Relaxed structures from a DFT study of S at the coincidence interface of Rh(111) with O-terminated α-quartz SiO2(0001)

They can include metastable forms and reference structures, such as a clean host or a free molecule. Learned potentials proposed many of the starting structures, and made any amorphous part.

A slab (O48Rh91SSi20), relaxed in r2SCAN with the first 25 atoms held:
160
Lattice="9.4058 2.3273 0 -6.7184 6.982 0 0 0 39.36" pbc="T T F"
Si 6.759 2.801 15.211
Si -1.368 5.138 15.159
Si 3.538 5.823 15.162
Si 2.086 1.313 15.308
O 3.373 4.377 15.846
O -1.417 3.805 16.044
O 6.399 4.162 15.973
O -1.533 6.417 16.189
O -4.511 6.906 16.183
O 1.36 2.375 16.344
O -0.164 8.589 16.314
O 3.611 6.901 16.414
Rh -2.983 6.443 17.659
Rh 3.714 4.147 17.835
Rh -0.254 1.803 17.93
Rh 5.121 1.808 17.916
Rh 1.062 4.144 17.946
Rh 6.403 4.155 17.924
Rh -0.327 6.392 17.92
Rh 5.032 6.444 17.935
Rh -5.687 6.505 17.917
Rh 1.053 8.769 17.938
Rh 2.431 1.874 18.037
Rh -1.655 4.065 17.965
Rh 2.333 6.461 17.959
O -1.006 1.521 6.525
O 3.76 2.567 6.522
O -4.148 4.896 6.54
O 0.38 6.108 6.5
O 3.198 3.739 7.469
O -4.702 6.045 7.52
O -0.065 7.27 7.524
O -1.517 2.644 7.559
Si 0.858 6.036 8.043
Si -0.591 1.414 8.086
Si 4.126 2.56 8.099
Si -3.802 4.829 8.12
O 2.368 6.277 8.491
O 0.896 1.686 8.587
O 5.584 2.908 8.636
O -2.351 5.136 8.695
O 3.456 1.51 9.123
O 8.156 2.642 9.066
O 0.23 5.002 9.106
O 4.897 6.104 9.116
Si 1.97 1.363 9.743
Si 6.691 2.545 9.748
Si 3.394 5.96 9.691
Si -1.22 4.814 9.791
O 3.217 4.478 10.315
O -4.935 6.85 10.319
O -0.268 8.047 10.334
O -1.295 3.298 10.351
O 3.126 7.01 10.893
O 1.786 2.4 10.976
O 6.607 3.579 10.986
O -1.407 5.822 11.042
Si -5.677 6.042 11.511
Si -2.098 2.58 11.568
Si 2.479 3.737 11.56
Si -0.884 7.244 11.598
O -3.243 3.576 12.082
O 1.358 4.684 12.221
O 2.532 9.227 12.166
O -2.122 8.009 12.3
O 3.555 3.382 12.708
O -4.617 5.713 12.672
O 0.302 7.034 12.678
O -1.087 2.245 12.791
Si -3.703 4.544 13.283
Si -0.312 0.957 13.398
Si 4.353 2.175 13.425
Si 1.047 5.782 13.368
O 5.796 2.666 13.923
O 1.147 1.295 13.987
O -2.452 5.268 13.986
O 2.384 6.27 14.119
O 4.922 5.984 14.36
O 0.097 5.159 14.496
O 8.267 2.674 14.641
O 3.553 1.639 14.726
Rh 5.075 3.374 20.045
Rh 7.77 3.384 20.048
Rh 1.03 5.691 20.043
Rh 1.055 1.027 20.119
Rh 3.757 1.04 20.055
Rh -3.014 3.374 20.058
Rh -0.312 3.373 20.117
Rh 2.404 3.378 20.122
Rh -4.314 5.702 20.071
Rh -1.672 5.696 20.06
Rh 3.727 5.69 20.123
Rh -0.295 8.01 20.128
Rh 2.403 8.039 20.059
Rh -1.638 2.572 22.279
Rh 1.047 2.577 22.291
Rh 3.738 2.573 22.259
Rh 6.425 2.576 22.284
Rh 9.104 2.571 22.26
Rh -2.988 4.916 22.252
Rh -0.307 4.899 22.29
Rh 2.388 4.909 22.282
Rh 5.079 4.901 22.266
Rh -4.328 7.228 22.269
Rh -1.629 7.231 22.294
Rh 1.042 7.223 22.274
Rh 3.732 7.228 22.297
Rh -0.296 1.801 24.478
Rh 2.398 1.797 24.476
Rh 5.076 1.799 24.479
Rh -1.649 4.131 24.471
Rh 1.045 4.131 24.479
Rh 3.735 4.122 24.466
Rh 6.418 4.13 24.47
Rh -5.67 6.454 24.475
Rh -2.985 6.454 24.471
Rh -0.298 6.454 24.484
Rh 2.392 6.458 24.476
Rh 5.078 6.454 24.474
Rh 1.043 8.783 24.474
Rh 1.044 1.033 26.672
Rh 3.731 1.027 26.676
Rh -2.983 3.349 26.663
Rh -0.296 3.351 26.684
Rh 2.384 3.362 26.669
Rh 5.074 3.352 26.677
Rh 7.768 3.354 26.675
Rh -4.329 5.68 26.685
Rh -1.635 5.677 26.682
Rh 1.047 5.687 26.68
Rh 3.736 5.681 26.687
Rh -0.292 8.014 26.694
Rh 2.398 8.015 26.669
Rh 9.11 2.577 28.849
Rh -1.642 7.234 28.843
Rh -1.646 2.582 28.853
Rh 1.054 2.582 28.855
Rh 3.739 2.57 28.86
Rh 6.415 2.572 28.867
Rh -2.978 4.913 28.858
Rh -0.303 4.918 28.867
Rh 2.39 4.909 28.852
Rh 5.081 4.903 28.853
Rh -4.314 7.234 28.861
Rh 1.04 7.235 28.862
Rh 3.738 7.236 28.858
Rh -0.295 1.803 31.001
Rh 2.356 1.82 30.998
Rh -1.64 4.096 31.001
Rh 1.052 4.131 31.009
Rh 3.728 4.136 31.009
Rh 6.42 4.136 31.01
Rh 5.073 6.449 31.01
Rh -5.676 6.453 31.008
Rh 2.4 6.46 31.009
Rh 1.078 8.808 31
Rh 5.074 1.861 31.095
Rh -3.033 6.425 31.094
Rh -0.242 6.434 31.098
S -1.642 7.233 32.654

A slab (O48Rh91SSi20, net moment 7.1 μB), relaxed in r2SCAN with the first 25 atoms held:
160
Lattice="9.4058 2.3273 0 -6.7184 6.982 0 0 0 39.36" pbc="T T F"
Si 6.759 2.801 15.211
Si -1.368 5.138 15.159
Si 3.538 5.823 15.162
Si 2.086 1.313 15.308
O 3.373 4.377 15.846
O -1.417 3.805 16.044
O 6.399 4.162 15.973
O -1.533 6.417 16.189
O -4.511 6.906 16.183
O 1.36 2.375 16.344
O -0.164 8.589 16.314
O 3.611 6.901 16.414
Rh -2.983 6.443 17.659
Rh 3.714 4.147 17.835
Rh -0.254 1.803 17.93
Rh 5.121 1.808 17.916
Rh 1.062 4.144 17.946
Rh 6.403 4.155 17.924
Rh -0.327 6.392 17.92
Rh 5.032 6.444 17.935
Rh -5.687 6.505 17.917
Rh 1.053 8.769 17.938
Rh 2.431 1.874 18.037
Rh -1.655 4.065 17.965
Rh 2.333 6.461 17.959
S 2.675 8.625 6.34
O 3.827 2.396 6.383
O -0.659 0.704 6.531
O -3.703 4.198 6.502
O 0.72 6.001 6.496
O 3.268 3.706 7.142
O -5.734 6.039 7.329
O 0.728 7.367 7.273
O -1.913 2.637 7.796
Si -3.069 3.865 7.873
Si 4.034 2.543 7.985
Si -0.848 1.509 8.051
Si 1.19 5.963 8.059
O 2.725 5.969 8.412
O 0.621 1.915 8.564
O 5.469 2.813 8.616
O -2.21 5.056 8.637
O 3.201 1.597 8.966
O 8.027 2.623 8.976
O 5.259 5.774 9.08
O 0.336 5.229 9.178
Si 3.772 5.811 9.649
Si 1.754 1.523 9.676
Si 6.598 2.567 9.744
Si -1.144 4.895 9.814
O -5.14 7.02 10.24
O -1.141 3.393 10.432
O 3.424 4.405 10.378
O -0.303 8.096 10.383
O 3.392 6.971 10.712
O 1.711 2.544 10.925
O 6.613 3.681 10.896
O -1.436 5.892 11.046
Si -5.627 6.039 11.421
Si -2.015 2.609 11.556
Si 2.503 3.797 11.568
Si -0.921 7.293 11.647
O -3.155 3.575 12.116
O 1.417 4.838 12.142
O 2.536 9.048 12.204
O -2.17 8.065 12.309
O -4.494 5.761 12.524
O -1.021 2.136 12.735
O 0.25 7.084 12.735
O 3.461 3.387 12.796
Si -3.681 4.581 13.253
Si -0.288 0.847 13.385
Si 1.035 5.823 13.372
Si 4.328 2.205 13.465
O 5.786 2.693 13.92
O 1.167 1.221 13.973
O -2.473 5.309 14.011
O 2.346 6.295 14.166
O 4.875 6.036 14.292
O 0.074 5.11 14.436
O 8.262 2.638 14.639
O 3.565 1.644 14.769
Rh 5.075 3.372 20.043
Rh 7.77 3.384 20.049
Rh 1.03 5.691 20.044
Rh 1.056 1.028 20.12
Rh 3.757 1.04 20.054
Rh -3.014 3.374 20.061
Rh -0.313 3.373 20.116
Rh 2.404 3.379 20.122
Rh -4.314 5.702 20.068
Rh -1.672 5.695 20.063
Rh 3.728 5.69 20.124
Rh -0.295 8.01 20.129
Rh 2.404 8.039 20.059
Rh -1.64 2.573 22.282
Rh 1.046 2.577 22.288
Rh 3.737 2.573 22.257
Rh 6.423 2.577 22.284
Rh 9.104 2.571 22.256
Rh -2.986 4.915 22.257
Rh -0.307 4.899 22.29
Rh 2.388 4.91 22.281
Rh 5.078 4.903 22.27
Rh -4.327 7.228 22.267
Rh -1.629 7.231 22.292
Rh 1.042 7.225 22.274
Rh 3.733 7.229 22.295
Rh -0.296 1.798 24.47
Rh 2.397 1.797 24.481
Rh 5.076 1.797 24.478
Rh -1.642 4.126 24.481
Rh 1.046 4.129 24.473
Rh 3.735 4.121 24.462
Rh 6.412 4.127 24.476
Rh -5.67 6.456 24.469
Rh -2.983 6.455 24.47
Rh -0.3 6.454 24.484
Rh 2.391 6.456 24.473
Rh 5.078 6.462 24.481
Rh 1.044 8.783 24.474
Rh 1.046 1.032 26.67
Rh 3.729 1.027 26.681
Rh -2.984 3.35 26.673
Rh -0.296 3.351 26.674
Rh 2.386 3.356 26.669
Rh 5.077 3.352 26.669
Rh 7.769 3.355 26.668
Rh -4.33 5.679 26.676
Rh -1.637 5.682 26.684
Rh 1.046 5.685 26.671
Rh 3.734 5.68 26.681
Rh -0.296 8.013 26.696
Rh 2.398 8.014 26.665
Rh 9.11 2.587 28.849
Rh 2.391 4.89 28.842
Rh 5.078 4.898 28.842
Rh 3.737 7.235 28.845
Rh -1.638 2.591 28.852
Rh 1.077 2.563 28.886
Rh 3.707 2.556 28.885
Rh 6.413 2.581 28.86
Rh -2.987 4.914 28.852
Rh -0.299 4.907 28.851
Rh -1.66 7.24 28.883
Rh 1.045 7.235 28.852
Rh -4.332 7.265 28.89
Rh -0.305 1.814 30.979
Rh 5.064 1.892 31.027
Rh -1.637 4.141 31.018
Rh 1.064 4.12 30.98
Rh 3.747 4.144 30.983
Rh 6.438 4.14 31.011
Rh -5.706 6.442 30.98
Rh -3.085 6.408 31.026
Rh -0.189 6.391 31.034
Rh 5.062 6.442 31.008
Rh 2.406 6.456 31.01
Rh 1.038 8.797 31.02
Rh -1.639 7.217 32.83

A slab (O48Rh92Si20, net moment 9.8 μB), relaxed in r2SCAN with the first 25 atoms held:
160
Lattice="9.4058 2.3273 0 -6.7184 6.982 0 0 0 39.36" pbc="T T F"
Si 6.759 2.801 15.211
Si -1.368 5.138 15.159
Si 3.538 5.823 15.162
Si 2.086 1.313 15.308
O 3.373 4.377 15.846
O -1.417 3.805 16.044
O 6.399 4.162 15.973
O -1.533 6.417 16.189
O -4.511 6.906 16.183
O 1.36 2.375 16.344
O -0.164 8.589 16.314
O 3.611 6.901 16.414
Rh -2.983 6.443 17.659
Rh 3.714 4.147 17.835
Rh -0.254 1.803 17.93
Rh 5.121 1.808 17.916
Rh 1.062 4.144 17.946
Rh 6.403 4.155 17.924
Rh -0.327 6.392 17.92
Rh 5.032 6.444 17.935
Rh -5.687 6.505 17.917
Rh 1.053 8.769 17.938
Rh 2.431 1.874 18.037
Rh -1.655 4.065 17.965
Rh 2.333 6.461 17.959
O 1.644 8.505 5.921
O -0.457 0.905 6.404
O 3.746 2.633 6.43
O 0.514 5.814 6.546
O -3.728 4.119 6.599
O 3.189 3.843 7.325
O 0.232 7.176 7.31
Si -0.835 1.374 7.895
O -1.991 2.529 7.886
Si 3.953 2.592 8.04
Si -3.036 3.748 8.033
Si 1.065 5.977 8.066
O 2.594 6.221 8.426
O 0.508 1.888 8.67
O 5.389 2.812 8.681
O -2.204 4.978 8.7
O 7.977 2.5 8.838
O 3.123 1.565 8.937
O 5.115 5.805 9.04
O 0.368 5.166 9.263
Si 3.621 5.854 9.629
Si 1.688 1.48 9.681
Si 6.616 2.523 9.688
Si -1.108 4.86 9.875
O -5.155 6.954 10.231
O 3.267 4.41 10.281
O -0.297 8.069 10.379
O -1.124 3.38 10.515
O 3.362 6.923 10.81
O 6.672 3.638 10.855
O 1.712 2.459 10.978
O -1.455 5.881 11.072
Si -5.635 6.018 11.445
Si 2.466 3.765 11.543
Si -2.025 2.563 11.575
Si -0.916 7.285 11.643
O -3.194 3.516 12.118
O 1.385 4.779 12.179
O 2.537 9.043 12.228
O -2.159 8.055 12.323
O -4.489 5.75 12.543
O 3.508 3.41 12.73
O 0.257 7.067 12.736
O -1.07 2.111 12.797
Si -3.679 4.553 13.246
Si -0.298 0.832 13.408
Si 4.331 2.22 13.442
Si 1.036 5.809 13.376
O 5.787 2.701 13.924
O 1.156 1.218 13.989
O -2.454 5.275 13.995
O 2.358 6.286 14.155
O 4.891 6.036 14.322
O 0.092 5.129 14.481
O 8.27 2.612 14.673
O 3.551 1.676 14.753
Rh 5.074 3.373 20.045
Rh 7.77 3.383 20.047
Rh 1.03 5.691 20.044
Rh 1.056 1.027 20.119
Rh 3.757 1.039 20.054
Rh -3.014 3.374 20.058
Rh -0.313 3.373 20.117
Rh 2.403 3.378 20.121
Rh -4.314 5.701 20.071
Rh -1.671 5.695 20.061
Rh 3.727 5.69 20.123
Rh -0.295 8.009 20.128
Rh 2.404 8.038 20.059
Rh -1.639 2.572 22.277
Rh 1.047 2.578 22.29
Rh 3.737 2.572 22.26
Rh 6.425 2.576 22.285
Rh 9.105 2.571 22.258
Rh -2.987 4.916 22.253
Rh -0.307 4.899 22.291
Rh 2.388 4.909 22.282
Rh 5.078 4.901 22.266
Rh -4.327 7.228 22.27
Rh -1.629 7.231 22.294
Rh 1.042 7.225 22.275
Rh 3.732 7.227 22.296
Rh -0.297 1.8 24.472
Rh 2.397 1.797 24.478
Rh 5.077 1.798 24.48
Rh -1.649 4.13 24.473
Rh 1.044 4.131 24.477
Rh 3.736 4.122 24.465
Rh 6.418 4.129 24.467
Rh -5.67 6.454 24.472
Rh -2.984 6.454 24.473
Rh -0.299 6.454 24.485
Rh 2.391 6.457 24.476
Rh 5.077 6.454 24.474
Rh 1.044 8.784 24.476
Rh 1.042 1.031 26.669
Rh 3.732 1.026 26.679
Rh -2.983 3.35 26.663
Rh -0.295 3.349 26.681
Rh 2.384 3.361 26.669
Rh 5.075 3.353 26.674
Rh 7.767 3.356 26.672
Rh -4.329 5.68 26.681
Rh -1.636 5.678 26.684
Rh 1.047 5.686 26.676
Rh 3.735 5.681 26.683
Rh -0.293 8.013 26.697
Rh 2.397 8.014 26.669
Rh 2.391 4.907 28.85
Rh -1.642 2.587 28.859
Rh 1.055 2.574 28.859
Rh 3.735 2.573 28.857
Rh 6.418 2.579 28.865
Rh 9.103 2.578 28.854
Rh -2.981 4.908 28.856
Rh -0.298 4.91 28.864
Rh 5.081 4.904 28.851
Rh -4.322 7.232 28.858
Rh -1.641 7.233 28.877
Rh 1.045 7.235 28.861
Rh 3.736 7.235 28.855
Rh -0.296 1.803 31.01
Rh 2.383 1.802 31.018
Rh 5.073 1.901 31.046
Rh -1.638 4.128 31.02
Rh 1.05 4.12 31.013
Rh 3.727 4.138 31.012
Rh 6.429 4.14 31.015
Rh -3.067 6.403 31.043
Rh -0.208 6.413 31.049
Rh 5.071 6.447 31.013
Rh -5.685 6.459 31.012
Rh 2.401 6.459 31.012
Rh 1.049 8.793 31.02
Rh -1.646 7.233 32.865

A slab (O48Rh92SSi20, net moment 6.2 μB), relaxed in r2SCAN with the first 25 atoms held:
161
Lattice="9.4058 2.3273 0 -6.7184 6.982 0 0 0 39.36" pbc="T T F"
Si 6.759 2.801 15.211
Si -1.368 5.138 15.159
Si 3.538 5.823 15.162
Si 2.086 1.313 15.308
O 3.373 4.377 15.846
O -1.417 3.805 16.044
O 6.399 4.162 15.973
O -1.533 6.417 16.189
O -4.511 6.906 16.183
O 1.36 2.375 16.344
O -0.164 8.589 16.314
O 3.611 6.901 16.414
Rh -2.983 6.443 17.659
Rh 3.714 4.147 17.835
Rh -0.254 1.803 17.93
Rh 5.121 1.808 17.916
Rh 1.062 4.144 17.946
Rh 6.403 4.155 17.924
Rh -0.327 6.392 17.92
Rh 5.032 6.444 17.935
Rh -5.687 6.505 17.917
Rh 1.053 8.769 17.938
Rh 2.431 1.874 18.037
Rh -1.655 4.065 17.965
Rh 2.333 6.461 17.959
O 4.459 1.476 6.172
O -0.012 2.165 6.466
S -0.851 3.526 6.537
O -3.219 4.764 6.683
O 0.104 4.718 6.779
O 3.688 2.525 6.91
O -3.971 6.086 7.178
O -0.829 7.123 7.748
Si 4.763 1.493 7.801
O -1.342 3.084 8.003
Si 0.221 5.979 8.027
Si -0.281 1.738 8.135
Si -3.83 4.826 8.201
O 1.785 6.324 8.255
O 5.773 2.632 8.441
O 4.326 6.247 8.552
O 1.188 1.849 8.682
O 8.303 2.866 8.804
O 3.744 1.077 9.061
O -0.116 5.087 9.294
O -2.822 4.895 9.418
Si 2.954 6.081 9.391
Si 6.859 2.544 9.606
Si 2.309 1.303 9.751
O 2.967 4.636 10.113
Si -1.409 4.833 10.196
O -4.928 6.84 10.252
O -0.008 8.092 10.358
O 2.912 7.166 10.587
O -1.114 3.346 10.723
O 6.7 3.639 10.777
O 2.179 2.349 10.975
O -1.456 5.991 11.287
Si -5.731 6.018 11.395
Si 2.54 3.846 11.479
Si -0.771 7.412 11.643
Si -2.093 2.494 11.686
O -3.274 3.476 12.118
O 2.534 9.223 12.117
O 4.703 1.287 12.198
O 1.346 4.689 12.175
O -4.693 5.553 12.524
O 3.667 3.632 12.628
O 0.379 7.117 12.732
O -1.211 2.081 12.956
Si -3.72 4.511 13.279
Si 4.356 2.357 13.377
Si 1.052 5.783 13.353
Si -0.326 0.822 13.452
O 5.805 2.77 13.914
O 1.125 1.2 14.002
O -2.485 5.268 13.981
O 2.4 6.239 14.091
O 0.07 5.145 14.435
O 4.928 5.989 14.384
O 3.492 1.736 14.599
O 8.262 2.497 14.668
Rh 5.074 3.373 20.046
Rh 7.771 3.384 20.048
Rh 1.03 5.692 20.042
Rh 1.056 1.028 20.12
Rh 3.757 1.041 20.054
Rh -3.014 3.374 20.057
Rh -0.313 3.374 20.118
Rh 2.403 3.379 20.123
Rh -4.314 5.703 20.071
Rh -1.672 5.696 20.061
Rh 3.726 5.691 20.124
Rh -0.295 8.01 20.129
Rh 2.404 8.04 20.058
Rh -1.639 2.574 22.277
Rh 1.047 2.579 22.291
Rh 3.738 2.574 22.26
Rh 6.425 2.577 22.284
Rh 9.105 2.572 22.259
Rh -2.987 4.917 22.253
Rh -0.307 4.901 22.29
Rh 2.388 4.911 22.282
Rh 5.078 4.902 22.266
Rh -4.327 7.229 22.27
Rh -1.629 7.232 22.293
Rh 1.043 7.226 22.274
Rh 3.732 7.229 22.296
Rh -0.297 1.802 24.473
Rh 2.397 1.798 24.478
Rh 5.077 1.799 24.48
Rh -1.649 4.132 24.473
Rh 1.044 4.132 24.477
Rh 3.736 4.123 24.466
Rh 6.418 4.13 24.467
Rh -5.67 6.455 24.472
Rh -2.984 6.455 24.473
Rh -0.299 6.455 24.485
Rh 2.391 6.458 24.475
Rh 5.077 6.455 24.474
Rh 1.044 8.785 24.476
Rh 1.042 1.032 26.669
Rh 3.733 1.027 26.679
Rh -2.983 3.351 26.663
Rh -0.295 3.35 26.681
Rh 2.384 3.363 26.669
Rh 5.075 3.354 26.674
Rh 7.767 3.357 26.672
Rh -4.329 5.681 26.681
Rh -1.636 5.679 26.685
Rh 1.047 5.687 26.676
Rh 3.735 5.682 26.683
Rh -0.293 8.014 26.697
Rh 2.397 8.015 26.669
Rh 2.391 4.908 28.85
Rh -1.642 2.588 28.859
Rh 1.055 2.575 28.86
Rh 3.735 2.574 28.857
Rh 6.418 2.58 28.865
Rh 9.103 2.579 28.854
Rh -2.981 4.909 28.856
Rh -0.298 4.912 28.864
Rh 5.081 4.905 28.851
Rh -4.322 7.234 28.858
Rh -1.641 7.234 28.877
Rh 1.046 7.236 28.861
Rh 3.736 7.236 28.855
Rh -0.296 1.804 31.01
Rh 2.383 1.803 31.018
Rh 5.073 1.903 31.046
Rh -1.638 4.129 31.02
Rh 1.05 4.122 31.013
Rh 3.728 4.139 31.012
Rh 6.429 4.141 31.015
Rh -3.067 6.404 31.043
Rh -0.208 6.415 31.049
Rh 5.071 6.448 31.013
Rh -5.685 6.46 31.012
Rh 2.401 6.46 31.012
Rh 1.049 8.794 31.02
Rh -1.646 7.234 32.865

A slab (O48Rh92Si20, net moment 9.8 μB), relaxed in r2SCAN with the first 25 atoms held:
160
Lattice="9.4058 2.3273 0 -6.7184 6.982 0 0 0 39.36" pbc="T T F"
Si 6.759 2.801 15.211
Si -1.368 5.138 15.159
Si 3.538 5.823 15.162
Si 2.086 1.313 15.308
O 3.373 4.377 15.846
O -1.417 3.805 16.044
O 6.399 4.162 15.973
O -1.533 6.417 16.189
O -4.511 6.906 16.183
O 1.36 2.375 16.344
O -0.164 8.589 16.314
O 3.611 6.901 16.414
Rh -2.983 6.443 17.659
Rh 3.714 4.147 17.835
Rh -0.254 1.803 17.93
Rh 5.121 1.808 17.916
Rh 1.062 4.144 17.946
Rh 6.403 4.155 17.924
Rh -0.327 6.392 17.92
Rh 5.032 6.444 17.935
Rh -5.687 6.505 17.917
Rh 1.053 8.769 17.938
Rh 2.431 1.874 18.037
Rh -1.655 4.065 17.965
Rh 2.333 6.461 17.959
O 5.622 5.685 6.224
O 3.754 3.02 6.45
O 0.561 5.896 6.4
O -0.707 1.189 6.466
O 4.552 1.946 6.46
O -3.318 4.597 6.555
Si -0.869 1.565 8.046
Si -3.325 3.75 8.047
Si 0.402 6.235 7.988
O -0.861 7.304 8.013
Si 4.74 1.506 8.086
O -2.126 2.621 8.075
O 0.654 1.89 8.544
O 1.931 6.505 8.503
O 4.553 5.893 8.572
O 3.274 1.232 8.698
O 5.4 2.724 8.914
O -0.09 5.02 8.939
O 8.05 2.672 9.015
O -2.734 4.845 9.108
Si 3.184 6.014 9.437
Si 1.869 1.399 9.519
Si 6.697 2.559 9.879
Si -1.342 4.794 9.921
O 2.995 4.567 10.129
O -5.129 6.928 10.146
O -1.1 3.346 10.605
O -0.097 8.088 10.558
O 3.227 7.011 10.712
O 1.937 2.38 10.809
O 6.63 3.67 11.03
O -1.434 5.909 11.077
Si 2.474 3.769 11.428
Si -5.677 6.055 11.376
Si -2.022 2.595 11.695
Si -0.863 7.266 11.711
O -3.182 3.594 12.146
O 1.334 4.636 12.195
O 2.525 9.148 12.158
O -2.124 8.055 12.329
O -4.566 5.749 12.511
O 3.586 3.45 12.576
O 0.255 6.978 12.828
O -1.082 2.165 12.929
Si -3.706 4.619 13.26
Si -0.306 0.837 13.423
Si 4.332 2.265 13.395
Si 1.039 5.691 13.386
O 5.778 2.731 13.927
O 1.15 1.187 14.001
O -2.468 5.339 14.006
O 2.371 6.207 14.12
O 4.9 6.083 14.349
O 0.101 5.043 14.511
O 3.515 1.74 14.697
O 8.262 2.561 14.664
Rh 5.075 3.373 20.045
Rh 7.771 3.383 20.047
Rh 1.03 5.69 20.044
Rh 1.056 1.027 20.119
Rh 3.757 1.039 20.055
Rh -3.013 3.374 20.058
Rh -0.313 3.373 20.117
Rh 2.403 3.378 20.121
Rh -4.314 5.701 20.071
Rh -1.671 5.696 20.061
Rh 3.727 5.69 20.123
Rh -0.295 8.009 20.128
Rh 2.404 8.038 20.058
Rh -1.639 2.572 22.277
Rh 1.047 2.578 22.291
Rh 3.737 2.572 22.26
Rh 6.425 2.576 22.285
Rh 9.105 2.571 22.258
Rh -2.987 4.916 22.253
Rh -0.307 4.899 22.291
Rh 2.388 4.909 22.282
Rh 5.078 4.901 22.266
Rh -4.327 7.228 22.27
Rh -1.629 7.231 22.294
Rh 1.042 7.225 22.275
Rh 3.732 7.227 22.296
Rh -0.297 1.8 24.472
Rh 2.397 1.797 24.478
Rh 5.077 1.798 24.48
Rh -1.649 4.13 24.473
Rh 1.044 4.13 24.477
Rh 3.736 4.122 24.466
Rh 6.418 4.129 24.467
Rh -5.67 6.454 24.472
Rh -2.984 6.454 24.473
Rh -0.299 6.454 24.485
Rh 2.392 6.457 24.476
Rh 5.077 6.454 24.474
Rh 1.044 8.784 24.476
Rh 1.042 1.031 26.669
Rh 3.732 1.026 26.679
Rh -2.983 3.35 26.663
Rh -0.295 3.349 26.681
Rh 2.384 3.361 26.669
Rh 5.075 3.353 26.674
Rh 7.767 3.356 26.672
Rh -4.329 5.68 26.681
Rh -1.636 5.678 26.685
Rh 1.047 5.686 26.676
Rh 3.735 5.681 26.683
Rh -0.293 8.013 26.697
Rh 2.397 8.014 26.669
Rh -1.641 2.587 28.859
Rh 1.055 2.574 28.86
Rh 3.735 2.573 28.857
Rh 6.418 2.579 28.865
Rh 9.103 2.578 28.854
Rh -2.981 4.908 28.856
Rh -0.298 4.91 28.864
Rh 2.391 4.907 28.85
Rh 5.081 4.904 28.851
Rh -4.322 7.232 28.858
Rh -1.641 7.233 28.877
Rh 1.046 7.235 28.861
Rh 3.736 7.235 28.855
Rh -0.296 1.803 31.01
Rh 2.383 1.802 31.018
Rh 5.073 1.901 31.046
Rh -1.638 4.128 31.02
Rh 1.05 4.12 31.013
Rh 3.727 4.138 31.012
Rh 6.429 4.14 31.015
Rh -3.067 6.403 31.043
Rh -0.208 6.414 31.049
Rh 5.071 6.447 31.013
Rh -5.685 6.459 31.012
Rh 2.401 6.459 31.012
Rh 1.049 8.793 31.02
Rh -1.646 7.233 32.865
